Relaxed crystal structures

Ac2Hf2O7 (Fd-3m), relaxed in r2SCAN:
{"group": "Fd-3m", "origin": 2, "cell": {"a": 10.967}, "sites": [["Ac", "16c", 0, 0, 0], ["Hf", "16d", 0.5, 0.5, 0.5], ["O", "8a", 0.125, 0.125, 0.125], ["O", "48f", 0.4244, 0.125, 0.125]]}

Li4Hf2O5 (P1), relaxed in r2SCAN:
{"group": "P1", "cell": {"a": 5.317, "b": 5.218, "c": 5.358, "alpha": 101.5, "beta": 102.13, "gamma": 117.29}, "sites": [["Li", "1a", 0.5751, 0.4249, 0.25], ["Li", "1a", 0.4317, 0.5907, 0.7555], ["Li", "1a", 0.2632, 0.7692, 0.2124], ["Li", "1a", 0.76, 0.3088, 0.7235], ["Hf", "1a", 0.931, 0.1253, 0.2196], ["Hf", "1a", 0.1168, 0.9445, 0.7205], ["O", "1a", 0.0167, 0.5281, 0.4741], ["O", "1a", 0.5239, 0.0295, -0.0149], ["O", "1a", 0.3298, 0.1859, 0.4859], ["O", "1a", 0.1883, 0.3415, -0.0087], ["O", "1a", 0.8701, 0.7326, 0.943]]}

Li3ScHfO5 (Cm), relaxed in r2SCAN:
{"group": "Cm", "cell": {"a": 9.713, "b": 4.127, "c": 6.715, "beta": 130.57}, "sites": [["Li", "2a", 0.7, 0.5, 0.6], ["Li", "2a", 0.1603, 0.5, 0.8361], ["Li", "2a", 0.9198, 0.5, 0.2125], ["Sc", "2a", 0.3428, 0.5, 0.4331], ["Hf", "2a", 1.0245, 0, 1.0172], ["O", "2a", 0.0567, 0.5, 0.0656], ["O", "2a", 0.3014, 0, 0.3736], ["O", "2a", 0.7676, 0, 0.6647], ["O", "2a", 0.1027, 0, 0.7922], ["O", "2a", 0.9319, 0, 0.2206]]}

Li2MgHfO4 (I-4m2), relaxed in r2SCAN:
{"group": "I-4m2", "cell": {"a": 4.178, "c": 8.976}, "sites": [["Li", "2b", 0, 0, 0.5], ["Li", "2d", 0, 0.5, 0.75], ["Mg", "2c", 0, 0.5, 0.25], ["Hf", "2a", 0, 0, 0], ["O", "4e", 0, 0, 0.2294], ["O", "4f", 0, 0.5, 0.0131]]}

Li2MgHfO4 (P-4m2), relaxed in r2SCAN:
{"group": "P-4m2", "cell": {"a": 4.168, "c": 9.086}, "sites": [["Li", "1a", 0, 0, 0], ["Li", "1c", 0.5, 0.5, 0.5], ["Li", "2g", 0, 0.5, 0.2155], ["Mg", "1b", 0.5, 0.5, 0], ["Mg", "1d", 0, 0, 0.5], ["Hf", "2g", 0, 0.5, 0.7515], ["O", "2e", 0, 0, 0.2577], ["O", "2f", 0.5, 0.5, 0.23], ["O", "2g", 0, 0.5, 0.528], ["O", "2g", 0, 0.5, 0.9827]]}

Li2Mg2HfO5 (C2/m), relaxed in r2SCAN:
{"group": "C2/m", "cell": {"a": 9.482, "b": 4.18, "c": 6.616, "beta": 132.07}, "sites": [["Li", "4i", 0.6059, 0, 0.7956], ["Mg", "4i", 0.8122, 0, 0.4055], ["Hf", "2a", 0, 0, 0], ["O", "2b", 0, 0.5, 0], ["O", "4i", 0.2773, 0, 0.3752], ["O", "4i", 0.0869, 0, 0.7848]]}

Li3AlHfO5 (Cm), relaxed in r2SCAN:
{"group": "Cm", "cell": {"a": 9.329, "b": 4.03, "c": 6.412, "beta": 130.58}, "sites": [["Li", "2a", 0.7, 0.5, 0.6], ["Li", "2a", 0.1442, 0.5, 0.8234], ["Li", "2a", 0.9686, 0.5, 0.2958], ["Al", "2a", 0.3414, 0.5, 0.4345], ["Hf", "2a", 1.0252, 0, 1.0241], ["O", "2a", 0.0789, 0.5, 0.0964], ["O", "2a", 0.3137, 0, 0.4003], ["O", "2a", 0.758, 0, 0.644], ["O", "2a", 0.0857, 0, 0.7679], ["O", "2a", 0.9244, 0, 0.2306]]}

Li2MgHfO4 (P2/c), relaxed in r2SCAN:
{"group": "P2/c", "cell": {"a": 5.171, "b": 6.153, "c": 5.296, "beta": 109.18}, "sites": [["Li", "2f", 0.5, 0.8577, 0.25], ["Li", "2f", 0.5, 0.4081, 0.25], ["Mg", "2e", 0, 0.6224, 0.25], ["Hf", "2e", 0, 0.1392, 0.25], ["O", "4g", 0.773, 0.1199, 0.5098], ["O", "4g", 0.7666, 0.6263, 0.5083]]}

Li2MgHfO4 (P2/c), relaxed in r2SCAN:
{"group": "P2/c", "cell": {"a": 5.403, "b": 5.907, "c": 5.427, "beta": 114.06}, "sites": [["Li", "2f", 0.5, 0.8659, 0.25], ["Li", "2e", 0, 0.6231, 0.25], ["Mg", "2f", 0.5, 0.3857, 0.25], ["Hf", "2e", 0, 0.1403, 0.25], ["O", "4g", 0.7717, 0.122, 0.4826], ["O", "4g", 0.7345, 0.6258, 0.5187]]}
